Relaxed surfaces of HgInIO6 (P321)

Miller indices refer to the conventional cell with roughly a = 8.9 Å, c = 5.1 Å. A slab's termination, or an adsorbate's site, needn't be the most stable one. Unless it was free, the lattice is the bulk crystal's, which may come from another functional.

A (10-10) slab (6 Hg, 6 I, 6 In and 36 O atoms), relaxed in r2SCAN+rVV10 with the first 24 atoms held:
54
Lattice="5.0592 0 0 0 8.935 0 0 0 30.3412" pbc="T T F"
O 3.983 3.116 12
O 3.983 5.748 12.123
O 3.609 8.633 12.371
O 1.076 4.538 12.822
O 1.5 1.323 13.068
O 1.5 7.57 13.141
In 2.53 3.178 13.534
I 2.552 0 13.881
Hg 0 6.184 14.276
O 3.609 1.459 14.374
O 3.559 4.509 14.908
O 3.609 7.778 14.898
O 1.5 0.042 15.433
O 1.45 3.311 15.443
O 1.45 5.926 15.967
Hg 0 1.717 16.066
I 2.507 4.467 16.46
In 2.53 7.646 16.807
O 3.559 3.102 17.2
O 3.559 5.791 17.273
O 3.983 0.071 17.52
O 1.45 4.165 17.97
O 1.076 1.281 18.218
O 1.076 7.583 18.341
O 1.978 7.781 7.346
O 4.233 0.173 7.434
O 1.95 1.612 8.126
Hg 0.307 7.058 8.285
I 2.847 0.008 8.536
O 3.646 7.351 9.418
In 2.782 2.918 9.536
O 4.039 4.508 9.698
O 3.707 1.112 9.899
O 1.55 8.53 9.958
O 1.128 5.713 10.443
O 1.059 3.052 10.637
In 2.559 7.062 11.246
Hg 0.238 0.851 11.341
I 0.018 4.481 11.281
Hg 4.821 5.318 19.001
I 5.041 0.013 19.06
In 2.5 2.595 19.095
O 4 7.519 19.705
O 3.931 1.246 19.898
O 3.509 4.062 20.383
O 1.353 5.58 20.443
O 1.02 0.04 20.643
In 2.277 7.386 20.805
O 1.413 2.884 20.923
I 2.212 4.476 21.805
Hg 4.752 2.59 22.056
O 3.109 6.079 22.215
O 0.827 4.64 22.908
O 3.081 3.313 22.996

A (01-11) slab (9 Hg, 9 I, 9 In and 54 O atoms), relaxed in r2SCAN+rVV10 with the first 29 atoms held:
81
Lattice="8.935 0 0 -4.4675 9.2451 0 0 0 26.8717" pbc="T T F"
Hg 1.717 0.28 11.233
O 4.165 2.667 11.404
In 2.578 4.153 11.723
O 4.165 5.638 12.041
Hg 1.717 8.026 12.212
O 5.926 0.991 12.501
O 1.281 5.636 12.49
O -1.352 5.533 12.557
O 0.042 0.571 12.835
O 3.311 0.552 12.787
In 7.646 2.284 12.944
I 4.467 1.982 13.115
O 3.102 3.177 13.591
O 5.791 3.238 13.551
O 0.071 3.676 13.771
I 0 5.537 13.84
Hg 5.501 5.537 13.84
O 0.071 7.398 13.909
O -3.144 7.837 14.129
O 3.102 7.898 14.089
I 4.467 9.093 14.565
In -1.289 8.79 14.735
O 4.509 1.258 14.845
O 7.778 1.277 14.892
O -1.352 5.541 15.123
O 1.459 0.839 15.179
O 1.281 5.439 15.19
Hg 1.717 3.048 15.467
O 4.165 5.436 15.639
O 4.055 0.143 7.157
O 3.903 3.54 7.434
O 1.563 7.456 7.938
Hg 5.78 3.363 8.039
In 3.045 1.844 8.07
O -1.175 3.021 8.135
Hg 1.693 5.316 8.066
O 1.352 3.111 8.217
O -1.118 7.035 8.405
O 4.506 7.099 8.611
I 0.017 8.443 8.713
In 3.184 8.733 8.879
O 5.844 0.462 9.121
O 0.191 0.966 9.166
O 3.213 0.392 9.528
I -0.019 2.81 9.574
O 0.131 4.651 9.885
O 5.829 5.084 9.891
O 3.088 5.183 9.883
I 4.516 6.33 10.323
In -1.269 6.102 10.43
O 0.253 7.64 10.447
O 7.598 2.568 10.829
O 3.395 7.819 10.774
O 1.356 2.581 10.862
O -2.951 7.34 10.999
In 2.515 6.949 15.996
O 4.164 8.419 16.355
Hg 6.116 1.512 16.473
O 5.95 3.675 16.813
O -1.147 8.778 16.804
O 3.304 3.27 16.992
O 1.486 8.568 17.011
O -0.06 3.161 17.132
In -1.327 5.033 17.173
I 4.445 4.756 17.376
O 0.099 6.5 17.594
O 3.051 5.925 17.846
O 5.788 5.995 17.791
Hg -3.264 8.376 17.872
I 0.001 8.282 18.209
O 1.407 1.46 18.596
O 4.731 0.849 18.71
In 3.307 2.309 18.875
I 0.08 2.783 18.938
O 4.478 4.031 19.114
O -1.548 8.096 19.225
O -0.87 4.328 19.257
O 7.877 1.601 19.573
Hg 1.4 5.75 19.662
O 1.115 7.795 19.653
O 1.599 3.633 19.797

A (01-11) slab (15 Hg, 15 I, 15 In and 90 O atoms), relaxed in r2SCAN+rVV10 with the first 54 atoms held:
135
Lattice="8.935 0 0 -4.4675 9.2451 0 0 0 35.3407" pbc="T T F"
O 3.102 3.177 13.591
O 5.791 3.238 13.551
O 0.071 3.676 13.771
I 0 5.537 13.84
Hg 5.501 5.537 13.84
O 0.071 7.398 13.909
O -3.144 7.837 14.129
O 3.102 7.898 14.089
I 4.467 9.093 14.565
In -1.289 8.79 14.735
O 4.509 1.258 14.845
O 7.778 1.277 14.892
O -1.352 5.541 15.123
O 1.459 0.839 15.179
O 1.281 5.439 15.19
Hg 1.717 3.048 15.467
O 4.165 5.436 15.639
In 2.578 6.922 15.957
O 4.165 8.407 16.275
Hg 6.184 1.55 16.447
O 5.926 3.759 16.735
O 1.281 8.404 16.724
O -1.352 8.302 16.791
O 3.311 3.321 17.022
O 0.042 3.34 17.069
In -1.289 5.053 17.179
I 4.467 4.75 17.349
O 3.102 5.945 17.825
O 5.791 6.006 17.786
O 0.071 6.445 18.005
O 4.538 0.922 18.143
Hg -3.434 8.306 18.074
I 0 8.306 18.074
O 7.57 1.421 18.323
O 1.323 1.36 18.363
I 0 2.616 18.799
In 3.178 2.314 18.97
O -1.157 4.046 19.127
O 4.509 4.027 19.08
O 1.459 3.607 19.413
O 1.281 8.207 19.425
O -1.352 8.31 19.357
Hg 1.717 5.817 19.702
O 4.165 8.205 19.873
In 7.046 0.445 20.192
O -0.302 1.931 20.51
Hg 6.184 4.318 20.681
O 3.116 1.825 21.026
O 5.748 1.928 20.959
O -3.009 6.528 20.97
O 0.042 6.108 21.303
O 3.311 6.09 21.256
In -1.289 7.821 21.413
I 4.467 7.519 21.584
O 4.03 0.171 7.163
O 3.864 3.567 7.489
O 1.55 7.478 7.927
Hg 5.756 3.391 8.046
In 3.013 1.848 8.094
O -1.204 3.02 8.083
O 1.32 3.109 8.147
Hg 1.744 5.329 8.056
O -1.136 7.049 8.392
O 4.48 7.095 8.618
I -0.002 8.452 8.709
In 3.161 8.736 8.889
O 5.817 0.473 9.131
O 0.17 0.974 9.125
O 3.183 0.384 9.543
I -0.032 2.825 9.512
O 0.118 4.664 9.814
O 5.819 5.094 9.896
O 3.084 5.192 9.905
I 4.512 6.349 10.341
In -1.274 6.1 10.424
O 0.249 7.627 10.425
O 1.363 2.598 10.788
O 7.59 2.59 10.773
O 3.39 7.831 10.79
O -2.946 7.36 10.978
Hg 1.642 0.307 11.236
O 4.184 2.647 11.365
In 2.609 4.124 11.705
O 4.193 5.65 12.064
Hg 1.652 8.018 12.205
O 5.963 0.964 12.513
O -1.339 5.538 12.53
O 1.322 5.63 12.507
O 3.325 0.496 12.777
O 0.045 0.605 12.826
In 7.629 2.316 12.88
I 4.465 1.97 13.055
O -3.128 8.787 22.034
O 3.113 8.753 22.065
Hg 0.987 1.81 22.315
I 4.464 1.82 22.319
O 0.083 9.186 22.255
O 4.575 3.692 22.457
O 1.308 4.103 22.68
O -1.404 4.166 22.67
I -0.03 5.391 23.072
In 3.183 5.095 23.182
O 4.507 6.813 23.331
O -1.193 6.817 23.422
O 3.078 1.796 23.601
O 5.768 1.691 23.681
O 1.446 6.369 23.723
Hg 1.743 8.584 23.858
O -0.318 1.679 24.19
In 6.977 3.198 24.565
O -0.329 4.715 24.869
Hg -2.816 6.993 25.107
O 3.323 5.02 25.271
O -3 9.149 25.294
O 5.949 4.829 25.549
O 3.267 8.753 25.494
O 0.015 8.746 25.581
In 3.12 1.288 25.655
I -0.039 0.972 25.908
O 4.568 2.741 26.055
O 1.307 2.206 26.325
Hg 1.183 4.597 26.341
O 7.517 2.158 26.397
I 4.43 4.512 26.706
O 1.343 6.902 27.116
O 4.656 6.312 27.249
In 3.233 7.782 27.376
I 0.012 8.246 27.354
O -0.003 0.22 27.628
O 3.518 0.528 27.735
O 2.869 4.278 27.687
O -1.253 7.039 27.651
Hg 5.804 1.961 28.168
O 5.52 4.004 28.162
O 1.534 9.099 28.263

A (01-11) slab (15 Hg, 15 I, 15 In and 90 O atoms), relaxed in r2SCAN+rVV10 with the first 54 atoms held:
135
Lattice="8.935 0 0 -4.4675 9.2451 0 0 0 35.3407" pbc="T T F"
O 3.102 3.177 13.591
O 5.791 3.238 13.551
O 0.071 3.676 13.771
I 0 5.537 13.84
Hg 5.501 5.537 13.84
O 0.071 7.398 13.909
O -3.144 7.837 14.129
O 3.102 7.898 14.089
I 4.467 9.093 14.565
In -1.289 8.79 14.735
O 4.509 1.258 14.845
O 7.778 1.277 14.892
O -1.352 5.541 15.123
O 1.459 0.839 15.179
O 1.281 5.439 15.19
Hg 1.717 3.048 15.467
O 4.165 5.436 15.639
In 2.578 6.922 15.957
O 4.165 8.407 16.275
Hg 6.184 1.55 16.447
O 5.926 3.759 16.735
O 1.281 8.404 16.724
O -1.352 8.302 16.791
O 3.311 3.321 17.022
O 0.042 3.34 17.069
In -1.289 5.053 17.179
I 4.467 4.75 17.349
O 3.102 5.945 17.825
O 5.791 6.006 17.786
O 0.071 6.445 18.005
O 4.538 0.922 18.143
Hg -3.434 8.306 18.074
I 0 8.306 18.074
O 7.57 1.421 18.323
O 1.323 1.36 18.363
I 0 2.616 18.799
In 3.178 2.314 18.97
O -1.157 4.046 19.127
O 4.509 4.027 19.08
O 1.459 3.607 19.413
O 1.281 8.207 19.425
O -1.352 8.31 19.357
Hg 1.717 5.817 19.702
O 4.165 8.205 19.873
In 7.046 0.445 20.192
O -0.302 1.931 20.51
Hg 6.184 4.318 20.681
O 3.116 1.825 21.026
O 5.748 1.928 20.959
O -3.009 6.528 20.97
O 0.042 6.108 21.303
O 3.311 6.09 21.256
In -1.289 7.821 21.413
I 4.467 7.519 21.584
O 4.028 0.173 7.166
O 3.865 3.566 7.492
O 1.549 7.483 7.927
Hg 5.758 3.389 8.046
In 3.012 1.85 8.1
O -1.203 3.018 8.082
O 1.321 3.114 8.147
Hg 1.74 5.333 8.059
O -1.136 7.051 8.394
O 4.478 7.099 8.617
I -0.002 8.454 8.712
In 3.161 8.741 8.89
O 5.817 0.477 9.131
O 0.174 0.977 9.123
O 3.183 0.385 9.548
I -0.032 2.827 9.512
O 0.114 4.666 9.812
O 5.818 5.097 9.894
O 3.083 5.193 9.904
I 4.511 6.352 10.34
In -1.275 6.103 10.428
O 0.251 7.628 10.426
O 1.364 2.601 10.787
O 7.591 2.59 10.773
O 3.388 7.832 10.789
O -2.947 7.363 10.977
Hg 1.641 0.309 11.239
O 4.185 2.647 11.366
In 2.611 4.125 11.706
O 4.193 5.652 12.063
Hg 1.653 8.018 12.21
O 5.964 0.965 12.512
O -1.34 5.537 12.529
O 1.321 5.631 12.505
O 3.326 0.495 12.776
O 0.045 0.605 12.824
In 7.629 2.317 12.882
I 4.465 1.97 13.056
O -3.129 8.791 22.022
O 3.111 8.752 22.062
Hg 0.986 1.811 22.324
I 4.463 1.823 22.319
O 0.081 9.189 22.252
O 4.57 3.696 22.445
O 1.306 4.106 22.675
O -1.404 4.167 22.665
I -0.031 5.391 23.072
In 3.184 5.098 23.185
O 4.514 6.815 23.332
O -1.193 6.817 23.422
O 3.077 1.804 23.599
O 5.764 1.698 23.677
O 1.442 6.368 23.725
Hg 1.743 8.587 23.852
O -0.332 1.674 24.18
In 6.977 3.196 24.563
O -0.337 4.713 24.864
Hg -2.793 6.981 25.141
O 3.296 4.974 25.266
O -3.011 9.155 25.267
O 5.92 4.803 25.54
O 3.264 8.743 25.488
O 0.072 8.81 25.585
In 3.106 1.282 25.652
I -0.045 0.964 25.9
O 4.549 2.718 26.08
O 1.295 2.206 26.317
O 7.516 2.152 26.391
Hg 1.164 4.591 26.352
I 4.41 4.497 26.708
O 4.623 6.306 27.223
O 1.319 6.866 27.152
O -1.331 6.992 27.319
I -0.028 8.22 27.323
In 3.204 7.787 27.375
O -0.002 0.208 27.616
O 3.441 0.466 27.743
O 2.853 4.27 27.696
Hg 5.795 1.954 28.161
O 5.504 3.999 28.163
O 1.522 9.109 28.219

A (10-10) slab (9 Hg, 9 I, 9 In and 54 O atoms), relaxed in r2SCAN+rVV10 with the first 35 atoms held:
81
Lattice="5.0592 0 0 0 8.935 0 0 0 38.0792" pbc="T T F"
Hg 0 6.184 14.276
O 3.609 1.459 14.374
O 3.559 4.509 14.908
O 3.609 7.778 14.898
O 1.5 0.042 15.433
O 1.45 3.311 15.443
O 1.45 5.926 15.967
Hg 0 1.717 16.066
I 2.507 4.467 16.46
In 2.53 7.646 16.807
O 3.559 3.102 17.2
O 3.559 5.791 17.273
O 3.983 0.071 17.52
O 1.45 4.165 17.97
O 1.076 1.281 18.218
O 1.076 7.583 18.341
I 0 0 19.04
In 2.53 2.578 19.04
Hg 0 5.501 19.04
O 3.983 7.583 19.738
O 3.983 1.281 19.861
O 3.609 4.165 20.109
O 1.076 0.071 20.56
O 1.5 5.791 20.806
O 1.5 3.102 20.879
In 2.53 7.646 21.272
I 2.552 4.467 21.619
Hg 0 1.717 22.013
O 3.609 5.926 22.112
O 3.559 0.042 22.646
O 3.609 3.311 22.636
O 1.5 4.509 23.171
O 1.45 7.778 23.181
O 1.45 1.459 23.705
Hg 0 6.184 23.804
O 1.962 7.902 7.295
O 4.214 0.296 7.4
O 1.935 1.718 8.157
Hg 0.289 7.164 8.208
I 2.834 0.111 8.505
O 3.633 7.42 9.341
In 2.772 3.003 9.613
O 4.085 4.584 9.602
O 3.688 1.157 9.902
O 1.53 8.575 9.923
O 1.234 5.658 10.424
O 0.979 3.044 10.635
I 5.056 4.533 11.222
In 2.554 7.123 11.17
Hg 0.233 0.872 11.333
O 3.753 3.247 11.802
O 4.046 5.883 12.019
O 3.592 8.651 12.348
O 0.94 4.469 12.856
O 1.468 1.353 13.087
O 1.462 7.585 13.075
In 2.525 3.203 13.521
I 2.55 8.924 13.864
I 2.509 8.924 24.215
In 2.534 3.203 24.558
O 3.591 1.353 24.992
O 3.597 7.585 25.004
O 4.12 4.469 25.223
O 1.467 8.651 25.731
O 1.014 5.883 26.061
O 1.306 3.247 26.277
Hg 4.826 0.872 26.747
I 0.003 4.533 26.857
In 2.506 7.123 26.909
O 4.081 3.044 27.444
O 3.825 5.658 27.655
O 1.371 1.157 28.177
O 3.53 8.575 28.157
In 2.287 3.003 28.466
O 0.974 4.584 28.477
O 1.426 7.42 28.738
I 2.226 0.111 29.574
O 3.124 1.718 29.922
Hg 4.77 7.164 29.871
O 0.846 0.296 30.679
O 3.098 7.902 30.784

A (10-10) slab (6 Hg, 6 I, 6 In and 36 O atoms), relaxed in r2SCAN+rVV10:
54
Lattice="5.0592 0 0 0 8.935 0 0 0 29.2905" pbc="T T F"
O 2.919 8.416 6.533
O 1.512 5.062 7.101
O 1.954 1.725 7.679
Hg 0.113 6.329 7.779
I 2.907 0.208 8.136
In 2.143 3.684 8.419
O 4.234 1.242 8.805
O 3.83 7.518 8.872
O 3.956 4.466 9.225
O 1.645 8.581 9.393
O 1.076 5.63 10.044
O 1.06 3.04 10.117
In 2.597 6.971 10.621
Hg 0.139 0.901 10.79
I 4.97 4.351 10.808
O 3.886 2.977 11.453
O 3.884 5.639 11.629
O 3.585 8.571 11.739
O 0.939 4.377 12.401
O 1.455 1.247 12.536
O 1.463 7.489 12.468
In 2.505 3.101 13.029
I 2.533 8.808 13.293
O 3.592 1.337 13.817
Hg 0.045 6.084 13.752
O 3.591 7.619 14.297
O 3.593 4.351 14.437
O 1.467 8.818 14.853
O 1.468 3.151 14.993
Hg 5.014 1.617 15.538
O 1.467 5.805 15.473
I 2.526 4.341 15.997
In 2.555 7.568 16.262
O 3.596 3.022 16.822
O 3.604 5.714 16.754
O 4.12 8.845 16.89
O 1.474 4.104 17.551
O 1.175 1.172 17.662
O 1.173 7.444 17.837
Hg 4.92 5.369 18.5
I 0.089 8.819 18.483
In 2.462 2.504 18.669
O 3.983 1.163 19.246
O 3.999 7.508 19.174
O 3.415 4.113 19.898
O 1.103 8.933 20.066
O 1.229 3.051 20.418
O 0.825 5.71 20.485
In 2.917 8.152 20.871
I 2.153 4.675 21.155
Hg 4.946 1.861 21.512
O 3.106 6.192 21.612
O 3.547 0.595 22.189
O 2.14 3.948 22.757

A (10-10) slab (9 Hg, 9 I, 9 In and 54 O atoms), relaxed in r2SCAN+rVV10 with the first 35 atoms held:
81
Lattice="5.0592 0 0 0 8.935 0 0 0 37.0284" pbc="T T F"
O 3.609 1.459 13.849
Hg 0 6.184 13.75
O 3.559 4.509 14.383
O 3.609 7.778 14.372
O 1.5 0.042 14.908
O 1.45 3.311 14.918
O 1.45 5.926 15.442
Hg 0 1.717 15.54
I 2.507 4.467 15.935
In 2.53 7.646 16.281
O 3.559 3.102 16.675
O 3.559 5.791 16.747
O 3.983 0.071 16.994
O 1.45 4.165 17.445
O 1.076 1.281 17.693
O 1.076 7.583 17.816
I 0 0 18.514
In 2.53 2.578 18.514
Hg 0 5.501 18.514
O 3.983 7.583 19.213
O 3.983 1.281 19.336
O 3.609 4.165 19.583
O 1.076 0.071 20.034
O 1.5 5.791 20.281
O 1.5 3.102 20.354
In 2.53 7.646 20.747
I 2.552 4.467 21.094
Hg 0 1.717 21.488
O 3.609 5.926 21.587
O 3.559 0.042 22.12
O 3.609 3.311 22.11
O 1.5 4.509 22.646
O 1.45 7.778 22.656
O 1.45 1.459 23.18
Hg 0 6.184 23.278
O 2.896 8.504 6.556
O 1.507 5.176 7.093
O 1.965 1.831 7.68
Hg 0.114 6.447 7.781
I 2.912 0.314 8.15
In 2.152 3.797 8.402
O 4.252 1.347 8.798
O 3.832 7.63 8.891
O 3.968 4.574 9.206
O 1.662 8.715 9.434
O 1.078 5.759 10.039
O 1.073 3.156 10.102
In 2.591 7.096 10.653
Hg 0.128 1.02 10.802
I 4.98 4.465 10.791
O 3.898 3.08 11.43
O 3.879 5.74 11.617
O 3.613 8.666 11.787
O 0.942 4.494 12.376
O 1.474 1.349 12.543
O 1.489 7.592 12.533
In 2.512 3.213 12.995
I 2.552 8.932 13.334
I 2.507 8.932 23.694
In 2.547 3.213 24.034
O 3.585 1.349 24.485
O 3.571 7.592 24.495
O 4.117 4.494 24.652
O 1.446 8.666 25.241
O 1.18 5.74 25.412
O 1.161 3.08 25.598
Hg 4.931 1.02 26.226
I 0.079 4.465 26.238
In 2.468 7.096 26.375
O 3.986 3.156 26.926
O 3.981 5.759 26.989
O 3.397 8.715 27.594
O 1.091 4.574 27.822
O 1.227 7.63 28.137
O 0.808 1.347 28.231
In 2.907 3.797 28.627
I 2.147 0.314 28.878
Hg 4.945 6.447 29.247
O 3.095 1.831 29.348
O 3.552 5.176 29.936
O 2.164 8.504 30.473
